Computed properties of Pd3In2Ge (P6/mmm)

Pd3In2Ge was built from Ni3In2Sn (P6/mmm; itself a constructed crystal) by replacing Sn by Ge, then replacing Ni by Pd.

We optimised the atoms and lattice with plane-wave r2SCAN in our DFT code, keeping the symmetry. We then ran RPA@r2SCAN (VASP) on the result. For comparison we relaxed it with the hybrid HSE06 (our DFT code) and PBEsol (our DFT code).

Computing times, on virtual CPUs of a shared Intel Xeon server
Method | k-points | One run
r2SCAN (our DFT code) | 8×8×8 | 76 s on 1 CPU
PBEsol (our DFT code) | 8×8×8 | 64 s on 1 CPU
OFR2 (VASP) | 8×8×8 | not given
r2SCAN (our DFT code, second run) | 8×8×8 | 44 s on 1 CPU
HSE06 (our DFT code) | 7×7×7 | 54 s on 6 CPUs
RPA@r2SCAN (VASP) | n/a | not given
PBEsol+DMFT (w2dynamics) | 10×10×10 | not given
One run is the wall time to compute the 6-atom cell from scratch, at fixed geometry with those k-points, plus any analysis of its bands, orbitals and charges, which differs between methods. The RPA's time for a cell covers about twenty starts of its program, on the primitive cell and several k-meshes, which count as one run. DMFT's k-points and times are for primitive cells, which can have fewer atoms, and one run covers its bands and all the iterations of its loop.

A machine-learned potential finds that this structure, once disturbed, distorts and gains at least 30 meV per atom. The RPA's numerical error is about 5 meV per atom in a crystal with a clear gap and 15 in one without, or at times three times that, so it doesn't resolve smaller differences. HSE06 tends to make a metal's bands too wide and its moments too large, so a GGA is often nearer to measurement. The density of states is a broadened average over interpolated bands, and can be 20% or more from the value at the Fermi level itself.

The crystal is hexagonal (P6/mmm). Its primitive cell in extended XYZ format, in Å:
6
Lattice="0 -4.7076 2.7179 0 4.7076 2.7179 -4.5953 0 0" pbc="T T T"
Pd 0 -2.354 1.359
Pd 0 0 2.718
Pd 0 2.354 1.359
In -2.298 1.569 2.718
In -2.298 -1.569 2.718
Ge 0 0 0

Property | r2SCAN | HSE06 | PBEsol | RPA@r2SCAN
Formation energy (eV/atom) | −0.350 | −0.467 | −0.351 | −0.333
Volume per atom (Å³) | 19.60 | 19.58 | 19.22 | n/a
Bulk modulus (GPa) | n/a | 111 | 119 | n/a
Density of states at E_F (states/eV per atom) | 0.52 | 0.41 | 0.54 | n/a
Shear modulus (GPa) | n/a | n/a | 37 | n/a
Debye temperature from elasticity (K) | n/a | n/a | 256 | n/a
Highest phonon at Γ (cm⁻¹) | 263 | 264 | 271 | n/a

It has no band gap in r2SCAN, and the states at the Fermi level are mainly Pd d, In p and Ge p. It has none in HSE06 either. Dynamical mean-field theory (PBEsol+DMFT in w2dynamics; U = 5.1 eV and J = 0.7 eV on Pd d) describes the paramagnet at 600 K. Such results depend on U and J. The paramagnet is a Fermi liquid. It has a mass enhancement of 1.0 and no large unscreened d moment.

At 0 K, r2SCAN finds it unstable, with imaginary vibration at the zone centre (down to 111i cm⁻¹).